Relaxed point defects in Sr2HfO4 (Pbam)

Each is one defect in a periodic cell, named by the atoms that it adds and removes. Nearby atoms may have rearranged, and its site needn't be the most stable one. Unless it was free, the lattice is the bulk crystal's, which may come from another functional.

O in place of one Sr atom (Hf12O49Sr23, charge -3, atomic moments summing to 0.9 μB), loosely relaxed in r2SCAN:
84
Lattice="6.0471 0 10.0577 -6.0471 0 10.0577 6.0471 -10.2484 0" pbc="T T T"
Hf 0.017 -0.118 1.65
O 0.838 -2.01 1.707
O 5.205 -8.593 1.81
Hf 3.024 -5.072 1.877
O 7.36 -9.871 3.353
Sr 3.378 -8.469 3.363
Sr 2.615 -1.825 3.408
O -1.255 -0.608 3.392
O 1.716 -4.647 3.47
O 4.269 -5.572 3.604
O 5.234 -8.397 4.984
Hf -0.009 -0.021 5.011
O 2.163 -7.004 5.132
O 3.768 -3.217 5.066
O 0.783 -1.918 5.078
Hf 2.993 -5.13 5.157
Sr 6.423 -6.974 6.601
O 7.314 -9.807 6.697
Sr 3.404 -8.428 6.701
O 4.345 -5.558 6.724
Sr -0.429 -3.309 6.715
Sr 5.631 -3.279 6.664
O -1.293 -0.484 6.696
O 1.755 -4.59 6.825
Sr 2.596 -1.873 6.752
Sr 0.326 -6.881 7.059
O 2.369 -6.995 8.346
O 8.306 -6.973 8.301
O -2.27 -3.177 8.315
O 5.263 -8.37 8.35
Hf 3.067 -5.118 8.439
O 3.893 -3.216 8.387
O 0.754 -1.914 8.406
Hf -0.033 -0.02 8.407
O -1.175 -5.656 8.903
O 1.315 -9.944 10.055
O 7.262 -9.776 10.054
Sr 3.295 -8.355 10.057
Sr 10.095 -7.706 10.055
Sr 6.58 -7.132 10.056
O 4.419 -5.603 10.053
O 8.077 -4.726 10.054
O 1.941 -4.481 10.056
Sr -0.352 -3.576 10.057
Sr 5.715 -3.35 10.056
Sr -3.368 -1.888 10.056
Sr 2.626 -1.827 10.054
O 4.868 -0.664 10.057
O -1.332 -0.433 10.057
O -1.175 -5.657 11.206
Hf 3.07 -5.118 11.668
O 3.892 -3.215 11.724
O 0.755 -1.914 11.706
Hf -0.032 -0.019 11.705
O 5.264 -8.37 11.761
O 2.37 -6.995 11.769
O 8.307 -6.974 11.81
O -2.27 -3.173 11.798
Sr 0.324 -6.88 13.051
O 1.758 -4.592 13.288
O 7.316 -9.809 13.413
Sr 3.407 -8.43 13.413
O 4.342 -5.558 13.386
Sr -0.43 -3.311 13.397
Sr 5.631 -3.28 13.447
Sr 2.599 -1.873 13.358
O -1.291 -0.486 13.414
Sr 6.423 -6.974 13.511
O 2.162 -7.003 14.978
Hf 2.995 -5.131 14.956
O 3.767 -3.217 15.047
O 0.785 -1.916 15.034
O 5.234 -8.396 15.128
Hf -0.01 -0.019 15.101
O 4.269 -5.571 16.509
O 1.718 -4.647 16.646
Sr 3.377 -8.468 16.747
Sr 2.617 -1.825 16.707
O -1.255 -0.608 16.721
O 7.359 -9.873 16.757
Hf 3.025 -5.075 18.235
O 5.203 -8.591 18.3
O 0.837 -2.007 18.406
Hf 0.013 -0.115 18.465

O in place of one Sr atom (Hf12O49Sr23, charge +1, atomic moments summing to 0.9 μB), loosely relaxed in r2SCAN:
84
Lattice="6.0471 0 10.0577 -6.0471 0 10.0577 6.0471 -10.2484 0" pbc="T T T"
O 5.141 -8.469 1.713
O 0.81 -1.94 1.67
Hf 0.029 -0.053 1.665
Hf 2.859 -5.088 1.905
O 7.333 -9.805 3.306
O -1.265 -0.501 3.341
Sr 3.393 -8.398 3.405
O 4.237 -5.602 3.383
O 1.656 -4.617 3.378
Sr 2.626 -1.821 3.363
Hf 6.06 -10.234 5.032
O 5.254 -8.365 4.985
O 3.797 -3.216 5.03
O 0.814 -1.869 5.032
O 2.201 -6.976 5.061
Hf 3.056 -5.124 5.159
Sr 6.405 -7.003 6.645
O 7.314 -9.756 6.693
Sr 3.424 -8.433 6.709
O 4.344 -5.562 6.671
O 1.758 -4.609 6.736
Sr -0.386 -3.267 6.693
Sr 5.634 -3.301 6.69
Sr 2.636 -1.801 6.731
O -1.273 -0.489 6.696
Sr 0.457 -6.859 6.811
O 2.342 -6.968 8.299
O 5.226 -8.38 8.385
O 8.261 -7.046 8.37
O -2.177 -3.346 8.401
O 3.885 -3.214 8.372
O 0.796 -1.884 8.385
Hf -0.033 -0.004 8.399
Hf 3.026 -5.098 8.452
O -0.429 -7.082 9.503
O -1.355 -6.046 9.609
O 4.776 -0.451 10.013
O 1.299 -9.917 10.065
O 7.292 -9.779 10.076
Sr 9.39 -8.485 10.139
Sr 3.226 -8.329 10.059
Sr 6.414 -7.031 10.054
O 4.345 -5.582 10.059
O 7.962 -4.721 10.059
O 1.877 -4.496 10.058
Sr -0.293 -3.359 10.053
Sr 5.681 -3.366 10.072
Sr -3.357 -1.927 10.071
Sr 2.656 -1.862 10.062
O -1.284 -0.512 10.068
O 5.231 -8.375 11.741
Hf 3.018 -5.102 11.698
O -2.166 -3.349 11.71
O 3.867 -3.208 11.742
O 0.785 -1.884 11.744
Hf -0.048 -0.009 11.722
O 2.343 -6.97 11.802
O 8.282 -7.005 11.757
Sr 0.384 -6.954 13.189
Sr 3.411 -8.429 13.41
O 4.328 -5.558 13.436
O 1.742 -4.61 13.371
Sr -0.397 -3.275 13.429
Sr 5.604 -3.235 13.436
Sr 2.607 -1.828 13.409
O 7.302 -9.761 13.453
Sr 6.396 -6.992 13.458
O -1.283 -0.472 13.457
O 2.177 -6.997 15.031
Hf 3.028 -5.138 14.973
Hf 6.051 -10.209 15.1
O 5.258 -8.332 15.147
O 3.777 -3.232 15.103
O 0.782 -1.854 15.133
Sr 3.378 -8.359 16.723
O 4.245 -5.64 16.683
O 7.32 -9.77 16.841
O 1.697 -4.659 16.763
Sr 2.652 -1.843 16.76
O -1.291 -0.342 16.881
Hf 2.932 -5.15 18.247
O 0.816 -1.933 18.442
Hf 0.078 -0.124 18.487
O 5.2 -8.112 18.593

O in place of one Hf atom (Hf11O49Sr24, charge -2), loosely relaxed in r2SCAN:
84
Lattice="6.0471 0 10.0577 -6.0471 0 10.0577 6.0471 -10.2484 0" pbc="T T T"
Hf 3.006 -5.1 1.668
O 0.957 -2.246 1.678
O 5.2 -8.624 1.888
O 5.016 -10.108 2.056
Sr 2.572 -1.723 3.333
O 4.323 -5.635 3.364
O 1.753 -4.733 3.381
Sr 3.348 -8.354 3.456
O -1.336 -0.278 3.46
O 7.681 -9.674 3.951
Hf 3.03 -5.114 5.037
O 3.792 -3.227 5.007
O 5.268 -8.329 5.107
O 2.231 -6.999 5.075
O 0.749 -1.869 5.061
Hf 6.235 -10.149 5.161
Sr 0.391 -6.921 6.69
O 4.316 -5.581 6.711
O 1.744 -4.639 6.703
Sr 5.644 -3.272 6.677
Sr -0.413 -3.242 6.705
Sr 2.663 -1.807 6.732
Sr 3.402 -8.458 6.768
Sr 6.456 -6.926 6.755
O -1.283 -0.468 6.799
O 7.346 -9.767 6.862
O 5.271 -8.343 8.407
O 2.221 -6.986 8.374
O 8.335 -7.046 8.367
Hf 3.027 -5.121 8.382
O 3.805 -3.263 8.351
O -2.238 -3.246 8.405
O 0.773 -1.907 8.401
Hf -0.034 -0.02 8.441
O 4.447 -0.473 9.391
O 1.49 -9.695 9.537
Sr 9.498 -8.551 10.024
O 7.809 -4.745 10.024
Sr 2.611 -1.864 10.03
O 7.32 -9.776 10.069
Sr 3.469 -8.386 10.06
Sr 0.452 -7.165 10.051
Sr 6.508 -6.981 10.061
O -1.698 -5.637 10.072
O 4.306 -5.609 10.068
O 1.752 -4.673 10.068
Sr -0.413 -3.326 10.061
Sr 5.672 -3.225 10.056
Sr -3.506 -1.73 10.064
O -1.284 -0.456 10.094
O 5.314 -8.333 11.726
O 2.226 -7.022 11.749
O 8.332 -7.035 11.736
Hf 3.024 -5.115 11.727
O -2.196 -3.266 11.728
O 3.806 -3.231 11.736
O 0.783 -1.91 11.726
Hf 0.015 -0.003 11.735
O 7.377 -9.791 13.336
O -1.26 -0.45 13.332
Sr 3.515 -8.339 13.418
Sr 6.468 -6.931 13.397
O 4.307 -5.591 13.409
O 1.744 -4.653 13.402
Sr -0.427 -3.298 13.396
Sr 5.706 -3.271 13.382
Sr 2.602 -1.836 13.377
Sr 0.457 -7.034 13.468
O 5.312 -8.324 15.048
O 0.805 -1.919 15.027
Hf 0.02 -0.006 15.041
O 2.239 -6.949 15.12
Hf 3.03 -5.081 15.096
O 3.801 -3.181 15.067
O -1.284 -0.476 16.534
O 7.366 -9.8 16.569
Sr 3.433 -8.464 16.709
O 4.328 -5.54 16.73
O 1.758 -4.646 16.777
Sr 2.614 -1.819 16.771
Hf 6.047 -10.243 18.374
O 5.267 -8.301 18.358
O 0.77 -1.921 18.371
Hf 3.061 -5.147 18.455

O in place of one Hf atom (Hf11O49Sr24, charge -4), loosely relaxed in r2SCAN:
84
Lattice="6.0471 0 10.0577 -6.0471 0 10.0577 6.0471 -10.2484 0" pbc="T T T"
O 5.381 -8.757 1.676
O 4.875 -7.333 1.676
Hf 3.053 -5.161 1.674
O 0.916 -2.2 1.676
Sr 2.538 -1.749 3.345
Sr 3.497 -8.531 3.358
O 4.306 -5.496 3.432
O 1.726 -4.729 3.384
O 7.589 -9.738 3.938
O -1.578 -0.518 3.968
O 2.277 -7.047 5.031
Hf 3.021 -5.128 5.01
O 3.764 -3.217 5.042
O 5.271 -8.336 5.123
O 0.773 -1.949 5.114
Hf -0.008 -0.029 5.087
Sr 3.408 -8.492 6.737
Sr 0.414 -6.969 6.67
Sr 6.46 -6.968 6.734
O 4.323 -5.579 6.718
O 1.716 -4.688 6.725
Sr -0.417 -3.299 6.729
Sr 5.629 -3.297 6.676
Sr 2.641 -1.788 6.735
O 7.352 -9.803 6.904
O -1.284 -0.488 6.906
O 2.267 -7.019 8.335
O 5.285 -8.351 8.412
O 8.325 -7.045 8.376
Hf 3.027 -5.144 8.367
O 3.788 -3.272 8.35
O -2.283 -3.215 8.361
O 0.777 -1.936 8.421
Hf 0.012 -0.017 8.427
O 4.47 -0.52 9.441
O 1.556 -9.754 9.458
Sr 3.48 -8.421 10.039
Sr 0.469 -7.141 10.028
O -1.734 -5.492 9.974
O 7.778 -4.728 10.024
Sr 2.6 -1.892 10.048
O 7.354 -9.806 10.115
Sr 9.551 -8.534 10.051
Sr 6.491 -6.968 10.056
O 4.311 -5.605 10.056
O 1.741 -4.702 10.066
Sr -0.45 -3.311 10.058
Sr 5.658 -3.21 10.063
Sr -3.512 -1.755 10.059
O -1.279 -0.481 10.118
O 5.299 -8.358 11.73
O 2.281 -7.068 11.728
O 8.224 -7.009 11.732
Hf 3.019 -5.153 11.731
O -2.229 -3.271 11.734
O 3.794 -3.263 11.732
O 0.761 -1.936 11.734
Hf 0.012 -0.021 11.731
O 7.352 -9.805 13.347
O -1.283 -0.473 13.345
Sr 3.488 -8.421 13.423
Sr 0.486 -7.194 13.432
Sr 6.49 -6.966 13.407
O 4.309 -5.611 13.402
O 1.749 -4.698 13.399
Sr -0.447 -3.327 13.405
Sr 5.658 -3.216 13.401
Sr 2.6 -1.89 13.416
O 0.774 -1.937 15.041
Hf 0.01 -0.019 15.036
O 5.285 -8.35 15.051
O 2.271 -7.021 15.13
Hf 3.024 -5.144 15.094
O 3.791 -3.274 15.114
O 7.347 -9.803 16.558
O -1.286 -0.487 16.558
Sr 3.412 -8.488 16.732
O 4.323 -5.583 16.748
O 1.718 -4.689 16.738
Sr 2.641 -1.788 16.727
O 5.276 -8.333 18.346
O 0.77 -1.951 18.346
Hf -0.006 -0.027 18.381
Hf 3.026 -5.127 18.451

O in place of one Hf atom (Hf11O49Sr24, charge -1, atomic moments summing to 0.8 μB), loosely relaxed in r2SCAN:
84
Lattice="6.0471 0 10.0577 -6.0471 0 10.0577 6.0471 -10.2484 0" pbc="T T T"
Hf 3.027 -5.114 1.667
O 0.925 -2.099 1.681
O 5.229 -8.743 1.891
O 5.102 -10.191 2.056
O 4.321 -5.625 3.344
O 1.734 -4.686 3.345
Sr 2.644 -1.696 3.41
O -1.31 -0.325 3.438
Sr 3.354 -8.372 3.453
O 7.691 -9.694 3.95
Hf 3.02 -5.105 5.04
O 3.793 -3.219 5.005
O 5.263 -8.347 5.102
O 2.225 -6.987 5.054
O 0.754 -1.882 5.059
Hf 6.234 -10.16 5.174
Sr 0.384 -6.924 6.688
O 4.301 -5.576 6.695
O 1.739 -4.635 6.69
Sr 5.648 -3.268 6.653
Sr -0.409 -3.238 6.73
Sr 3.4 -8.454 6.764
Sr 6.444 -6.923 6.752
Sr 2.663 -1.81 6.755
O -1.277 -0.473 6.802
O 7.353 -9.772 6.861
O 3.81 -3.271 8.35
O 5.273 -8.34 8.405
O 2.213 -6.989 8.368
O 8.324 -7.027 8.381
Hf 3.01 -5.128 8.377
O -2.24 -3.234 8.405
O 0.772 -1.904 8.412
Hf -0.03 -0.012 8.447
O 4.475 -0.505 9.423
O 1.506 -9.718 9.548
Sr 9.495 -8.566 10.017
Sr 0.457 -7.165 10.042
Sr 5.625 -3.252 9.995
Sr 2.602 -1.857 10.037
Sr -3.433 -1.71 9.993
O 7.326 -9.781 10.071
Sr 3.473 -8.374 10.058
Sr 6.503 -6.975 10.066
O -1.705 -5.621 10.083
O 4.303 -5.596 10.054
O 1.752 -4.664 10.067
O 7.789 -4.697 10.058
Sr -0.414 -3.322 10.071
O -1.283 -0.448 10.09
Hf 6.066 -10.241 11.74
O 5.313 -8.329 11.727
O 2.222 -7.021 11.746
O 8.345 -7.039 11.733
Hf 3.013 -5.121 11.726
O -2.267 -3.219 11.729
O 3.839 -3.238 11.735
O 0.774 -1.907 11.725
O 7.382 -9.793 13.336
O -1.258 -0.442 13.34
Sr 3.514 -8.329 13.42
Sr 6.466 -6.928 13.391
O 4.303 -5.58 13.421
O 1.747 -4.64 13.398
Sr -0.428 -3.299 13.384
Sr 5.656 -3.305 13.441
Sr 2.588 -1.84 13.373
Sr 0.455 -7.056 13.464
Hf 6.07 -10.246 15.048
O 5.309 -8.321 15.049
O 0.798 -1.918 15.019
O 2.221 -6.951 15.121
Hf 3.01 -5.09 15.102
O 3.807 -3.193 15.067
O -1.283 -0.477 16.544
O 7.373 -9.803 16.572
Sr 3.43 -8.454 16.713
O 4.311 -5.539 16.745
Sr 2.611 -1.817 16.744
O 1.749 -4.64 16.787
O 5.265 -8.319 18.366
Hf 3.047 -5.132 18.447
O 0.781 -1.935 18.373
Hf 0.002 -0.007 18.377

O in place of one Hf atom (Hf11O49Sr24, charge -3, atomic moments summing to 0.9 μB), loosely relaxed in r2SCAN:
84
Lattice="6.0471 0 10.0577 -6.0471 0 10.0577 6.0471 -10.2484 0" pbc="T T T"
O 4.958 -9.657 1.679
O 5.227 -8.26 1.674
Hf 2.999 -5.101 1.673
O 0.948 -2.238 1.673
Sr 2.543 -1.728 3.346
Sr 3.428 -8.507 3.421
O 4.334 -5.59 3.351
O 1.744 -4.73 3.385
O 7.581 -9.715 3.899
O -1.584 -0.478 3.999
O 2.27 -7.033 5.039
Hf 3.039 -5.133 5.013
O 3.791 -3.235 5.015
Hf 6.075 -10.225 5.093
O 5.284 -8.292 5.105
O 0.782 -1.911 5.112
Sr 3.417 -8.477 6.745
Sr 0.414 -6.955 6.657
Sr 6.462 -6.954 6.747
O 4.329 -5.573 6.71
O 1.744 -4.67 6.698
Sr -0.402 -3.269 6.727
Sr 5.644 -3.271 6.68
Sr 2.648 -1.783 6.73
O 7.332 -9.772 6.886
O -1.298 -0.462 6.916
O 2.253 -6.987 8.343
O 3.799 -3.249 8.348
O 5.277 -8.326 8.422
O 8.318 -7.035 8.367
Hf 3.038 -5.114 8.362
O -2.256 -3.237 8.391
O 0.783 -1.91 8.422
Hf -0.005 -0.002 8.433
O 4.463 -0.479 9.408
O 1.531 -9.714 9.506
Sr 9.476 -8.509 9.987
Sr 0.463 -7.019 9.989
O 7.789 -4.731 10.021
Sr 2.606 -1.855 10.049
O 7.331 -9.772 10.111
Sr 3.462 -8.388 10.052
Sr 6.492 -6.963 10.069
O -1.712 -5.592 10.054
O 4.309 -5.593 10.064
O 1.739 -4.675 10.053
Sr -0.436 -3.287 10.065
Sr 5.665 -3.193 10.055
Sr -3.504 -1.728 10.059
O -1.291 -0.458 10.118
Hf 6.044 -10.246 11.73
O 5.29 -8.328 11.732
O 2.222 -7.015 11.731
O 8.328 -7.031 11.731
Hf 3.033 -5.122 11.73
O -2.211 -3.256 11.731
O 3.798 -3.235 11.732
O 0.768 -1.903 11.732
O -1.288 -0.459 13.346
O 7.329 -9.774 13.351
Sr 3.462 -8.388 13.411
Sr 6.492 -6.962 13.394
O 4.308 -5.592 13.398
O 1.74 -4.674 13.41
Sr -0.436 -3.287 13.397
Sr 5.667 -3.193 13.408
Sr 2.608 -1.856 13.415
Sr 0.462 -7.015 13.474
O 5.276 -8.326 15.04
O 0.782 -1.909 15.043
Hf -0.004 0 15.033
O 2.252 -6.988 15.119
Hf 3.038 -5.116 15.101
O 3.799 -3.251 15.116
O -1.298 -0.463 16.55
O 7.334 -9.771 16.575
Sr 3.416 -8.476 16.716
Sr 2.65 -1.78 16.734
O 4.329 -5.573 16.753
O 1.745 -4.669 16.767
Hf 6.071 -10.225 18.371
O 5.281 -8.291 18.357
O 0.782 -1.91 18.352
Hf 3.037 -5.134 18.451

Sr in place of one O atom (Hf12O47Sr25, charge +2), loosely relaxed in r2SCAN:
84
Lattice="6.0471 0 10.0577 -6.0471 0 10.0577 6.0471 -10.2484 0" pbc="T T T"
O 5.267 -8.354 1.676
Hf 2.93 -5.065 1.676
O 0.807 -1.872 1.676
Hf -0.038 -0.018 1.676
Sr 3.417 -8.404 3.347
O 4.375 -5.558 3.345
O 1.76 -4.631 3.339
Sr 2.586 -1.787 3.35
O -1.273 -0.481 3.349
O 7.314 -9.736 3.365
O 2.251 -6.989 5.016
Hf 3.079 -5.122 5.036
O 0.804 -1.879 5.035
O 5.222 -8.396 5.07
O 3.753 -3.195 5.067
Hf -0.021 -0.026 5.053
O 7.332 -9.726 6.688
Sr 3.431 -8.392 6.712
Sr 0.414 -6.933 6.69
Sr 6.462 -6.933 6.72
O 4.325 -5.569 6.682
O 1.76 -4.661 6.709
Sr -0.368 -3.295 6.686
Sr 5.68 -3.295 6.724
Sr 2.659 -1.789 6.704
O -1.251 -0.455 6.736
Hf 6.097 -10.174 8.342
O -2.294 -3.195 8.343
O 0.85 -1.806 8.328
O 5.283 -8.317 8.397
O 2.289 -7.004 8.368
O 8.298 -6.989 8.393
Hf 2.999 -5.086 8.351
O 3.849 -3.232 8.374
Sr 0.474 -7.247 9.921
Sr -0.516 -2.927 9.858
O 1.266 -9.736 10.043
Sr 3.468 -8.396 10.049
Sr 6.483 -6.919 10.048
O 1.757 -4.597 10.019
Sr 5.672 -3.266 10.043
Sr 2.65 -1.868 10.046
O 7.348 -9.777 10.099
Sr 9.465 -8.404 10.063
O -1.673 -5.558 10.067
O 4.344 -5.595 10.072
O 7.807 -4.631 10.073
Sr -3.461 -1.787 10.06
O -1.239 -0.465 10.053
O 4.773 -0.481 10.061
Hf 6.08 -10.129 11.733
O 5.253 -8.317 11.733
O 8.292 -6.981 11.734
O 2.155 -6.912 11.733
Hf 3.233 -5.15 11.731
Sr 0.106 -4.972 11.734
O -2.163 -3.238 11.734
O 3.868 -3.237 11.733
O 7.348 -9.778 13.368
Sr 3.468 -8.395 13.418
Sr 6.482 -6.919 13.419
O 4.342 -5.595 13.393
O 1.755 -4.596 13.45
Sr 5.67 -3.266 13.424
Sr 2.649 -1.868 13.421
O -1.239 -0.464 13.415
Sr 0.474 -7.249 13.547
Sr -0.517 -2.925 13.61
Hf 6.097 -10.174 15.125
O 5.282 -8.317 15.07
O 2.289 -7.004 15.099
Hf 2.998 -5.085 15.113
O 3.849 -3.232 15.094
O 0.85 -1.806 15.141
O -1.251 -0.455 16.733
O 7.331 -9.726 16.779
Sr 3.431 -8.392 16.754
O 4.325 -5.569 16.785
O 1.762 -4.661 16.76
Sr 2.659 -1.789 16.763
O 5.222 -8.396 18.398
Hf 3.08 -5.123 18.43
O 0.804 -1.879 18.432
Hf -0.021 -0.025 18.415

Sr in place of one O atom (Hf12O47Sr25, charge +4), loosely relaxed in r2SCAN:
84
Lattice="6.0471 0 10.0577 -6.0471 0 10.0577 6.0471 -10.2484 0" pbc="T T T"
O 5.479 -8.491 1.526
Hf 3.023 -5.107 1.718
O 0.818 -1.799 1.654
Hf -0.323 -0.221 2.041
O 7.189 -9.813 3.326
O 4.307 -5.64 3.344
Sr 3.38 -8.364 3.391
O 1.745 -4.683 3.374
Sr 2.624 -1.812 3.393
O -1.51 -0.516 3.524
O 5.236 -8.374 5.032
Hf 3.022 -5.161 5.03
O 3.812 -3.296 5.03
O 0.718 -1.889 5.011
O 2.231 -7.052 5.065
Hf 6.031 -10.242 5.202
O 7.336 -9.797 6.708
Sr 3.438 -8.413 6.729
Sr 0.409 -7.047 6.718
Sr 6.454 -6.937 6.672
O 4.273 -5.64 6.744
O 1.743 -4.691 6.743
Sr 5.658 -3.394 6.658
Sr -0.418 -3.329 6.704
Sr 2.525 -1.953 6.675
O -1.298 -0.427 6.769
O 5.398 -8.299 8.323
O -2.236 -3.223 8.337
Hf 6.077 -10.221 8.416
O 8.358 -7.016 8.383
Hf 3.038 -5.089 8.354
O 3.852 -3.237 8.357
O 0.77 -1.867 8.391
O 2.168 -7.083 8.545
O 7.36 -9.787 10.057
Sr 1.232 -9.008 10.054
Sr 9.536 -8.42 10.057
Sr 3.921 -7.978 10.058
Sr 6.652 -6.868 10.057
Sr 0.301 -6.345 10.059
O 4.327 -5.575 10.056
O -1.814 -5.492 10.057
O 7.784 -4.599 10.058
O 1.787 -4.503 10.058
Sr 5.647 -3.275 10.057
Sr -0.43 -3.129 10.057
Sr -3.385 -2.041 10.057
Sr 2.614 -1.863 10.058
O 4.939 -0.486 10.058
O -1.349 -0.353 10.058
O 2.17 -7.081 11.57
Hf 6.076 -10.221 11.698
O 8.358 -7.017 11.731
O 0.77 -1.867 11.725
O 5.398 -8.299 11.792
Hf 3.038 -5.088 11.761
O -2.236 -3.224 11.778
O 3.853 -3.237 11.758
O -1.297 -0.428 13.347
O 7.336 -9.798 13.406
Sr 3.438 -8.415 13.387
Sr 0.409 -7.048 13.397
Sr 6.454 -6.936 13.443
O 4.273 -5.64 13.37
O 1.743 -4.691 13.373
Sr -0.417 -3.329 13.41
Sr 2.527 -1.953 13.439
Sr 5.658 -3.393 13.457
Hf 6.031 -10.24 14.913
O 2.232 -7.051 15.049
O 5.236 -8.372 15.083
Hf 3.022 -5.159 15.086
O 3.812 -3.294 15.085
O 0.718 -1.887 15.104
O -1.511 -0.519 16.59
Sr 3.381 -8.365 16.724
O 1.745 -4.683 16.742
Sr 2.624 -1.813 16.723
O 7.188 -9.814 16.79
O 4.306 -5.64 16.77
Hf -0.325 -0.222 18.074
Hf 3.023 -5.106 18.396
O 0.817 -1.8 18.461
O 5.477 -8.491 18.586

Sr in place of one O atom (Hf12O47Sr25, charge +3, atomic moments summing to 0.3 μB), loosely relaxed in r2SCAN:
84
Lattice="6.0471 0 10.0577 -6.0471 0 10.0577 6.0471 -10.2484 0" pbc="T T T"
O 5.286 -8.332 1.676
Hf 2.903 -5.057 1.675
O 0.819 -1.86 1.677
Hf -0.033 -0.01 1.676
Sr 3.416 -8.377 3.344
O 1.762 -4.608 3.339
Sr 2.599 -1.784 3.347
O -1.267 -0.481 3.348
O 7.319 -9.735 3.377
O 4.356 -5.58 3.358
O 2.243 -6.982 5.022
O 3.796 -3.203 5.05
O 0.811 -1.885 5.026
O 5.215 -8.412 5.085
Hf 3.079 -5.122 5.053
Hf -0.025 -0.04 5.063
O 7.334 -9.74 6.699
Sr 3.428 -8.397 6.717
Sr 0.404 -6.929 6.683
Sr 6.45 -6.93 6.726
O 4.315 -5.558 6.707
O 1.761 -4.645 6.712
Sr -0.368 -3.288 6.674
Sr 5.68 -3.288 6.736
Sr 2.655 -1.805 6.691
O -1.244 -0.475 6.753
Hf 6.109 -10.188 8.343
O 0.857 -1.819 8.349
O 5.286 -8.332 8.414
O 2.291 -6.99 8.363
O 8.29 -6.981 8.387
Hf 2.993 -5.071 8.361
O -2.251 -3.202 8.361
O 3.838 -3.21 8.389
Sr 0.493 -7.298 9.888
Sr -0.493 -2.962 9.881
O 1.273 -9.735 10.031
Sr 6.472 -6.877 10.033
Sr 2.67 -1.841 10.045
O 7.366 -9.803 10.121
Sr 3.468 -8.373 10.051
Sr 9.463 -8.377 10.065
O -1.691 -5.58 10.052
O 4.316 -5.579 10.076
O 1.724 -4.559 10.066
O 7.808 -4.608 10.072
Sr 5.669 -3.257 10.053
Sr -3.449 -1.785 10.063
O -1.217 -0.481 10.102
O 4.78 -0.482 10.063
Hf 6.061 -10.085 11.732
O 5.278 -8.297 11.734
O 8.265 -6.963 11.733
O 2.145 -6.913 11.733
Sr 0.032 -5.165 11.734
Hf 3.181 -5.12 11.732
O -2.102 -3.263 11.734
O 3.837 -3.205 11.733
O 7.366 -9.804 13.344
Sr 3.468 -8.373 13.416
Sr 6.472 -6.876 13.434
O 4.315 -5.579 13.389
O 1.724 -4.56 13.403
Sr 5.668 -3.258 13.414
Sr 2.671 -1.842 13.421
O -1.215 -0.48 13.366
Sr 0.492 -7.299 13.579
Sr -0.494 -2.962 13.587
Hf 6.108 -10.188 15.124
O 5.286 -8.332 15.053
O 2.291 -6.988 15.104
Hf 2.993 -5.069 15.105
O 3.838 -3.209 15.079
O 0.858 -1.819 15.119
O -1.243 -0.475 16.716
O 7.334 -9.74 16.768
Sr 3.428 -8.398 16.75
O 4.315 -5.559 16.76
O 1.762 -4.646 16.757
Sr 2.655 -1.806 16.777
O 5.215 -8.412 18.382
Hf 3.081 -5.122 18.414
O 0.811 -1.885 18.442
Hf -0.025 -0.04 18.405

Sr in place of one Hf atom (Hf11O48Sr25, charge -1, atomic moments summing to 0.8 μB), loosely relaxed in r2SCAN:
84
Lattice="6.0471 0 10.0577 -6.0471 0 10.0577 6.0471 -10.2484 0" pbc="T T T"
Sr 6.048 -10.247 1.675
O 5.133 -8.108 1.676
Hf 3.023 -5.124 1.676
O 0.915 -2.139 1.677
Sr 3.405 -8.436 3.421
O 4.309 -5.568 3.359
O 1.738 -4.676 3.36
Sr 2.642 -1.807 3.421
O 7.471 -9.78 3.682
O -1.424 -0.465 3.684
O 2.238 -7.01 5.034
Hf 3.023 -5.125 5.032
O 3.809 -3.238 5.034
Hf 6.048 -10.247 5.085
O 5.269 -8.327 5.084
O 0.779 -1.919 5.085
Sr 3.419 -8.438 6.729
Sr 0.401 -6.965 6.677
Sr 6.447 -6.966 6.732
O 4.308 -5.585 6.703
O 1.739 -4.659 6.704
Sr -0.401 -3.28 6.732
Sr 5.648 -3.279 6.677
Sr 2.628 -1.806 6.729
O 7.338 -9.777 6.83
O -1.291 -0.468 6.831
Hf 6.047 -10.246 8.413
O 5.259 -8.344 8.409
O 2.238 -6.998 8.357
O 8.285 -7.008 8.375
Hf 3.023 -5.124 8.366
O -2.238 -3.237 8.377
O 3.808 -3.249 8.357
O 0.788 -1.901 8.409
O 1.424 -9.779 9.725
O 4.623 -0.465 9.728
Sr 3.435 -8.394 10.046
Sr 9.453 -8.436 9.989
Sr 0.409 -6.929 9.999
Sr 5.638 -3.317 9.998
Sr 2.613 -1.852 10.046
Sr -3.406 -1.808 9.99
O 7.328 -9.771 10.093
Sr 6.459 -6.976 10.068
O -1.737 -5.569 10.05
O 4.301 -5.596 10.058
O 7.785 -4.677 10.051
O 1.746 -4.649 10.06
Sr -0.411 -3.27 10.068
O -1.281 -0.475 10.093
Hf 6.046 -10.245 11.733
O 5.258 -8.348 11.734
O 2.205 -7.012 11.734
O 8.292 -7.015 11.733
Hf 3.023 -5.122 11.733
O -2.245 -3.232 11.734
O 3.842 -3.233 11.733
O 0.789 -1.895 11.734
O 7.327 -9.772 13.374
Sr 3.434 -8.395 13.422
Sr 6.459 -6.975 13.4
O 4.299 -5.597 13.407
O 1.747 -4.649 13.408
Sr -0.41 -3.27 13.4
Sr 2.614 -1.853 13.422
O -1.279 -0.476 13.375
Sr 0.408 -6.928 13.468
Sr 5.637 -3.318 13.47
Hf 6.046 -10.245 15.056
O 5.259 -8.343 15.058
O 2.239 -6.997 15.11
Hf 3.024 -5.122 15.102
O 3.808 -3.248 15.111
O 0.788 -1.9 15.059
O 7.339 -9.778 16.637
O -1.291 -0.469 16.639
Sr 3.419 -8.44 16.738
Sr 2.629 -1.807 16.739
O 4.308 -5.587 16.764
O 1.739 -4.66 16.765
Hf 6.047 -10.247 18.383
O 5.268 -8.326 18.383
Hf 3.024 -5.122 18.436
O 0.779 -1.919 18.384
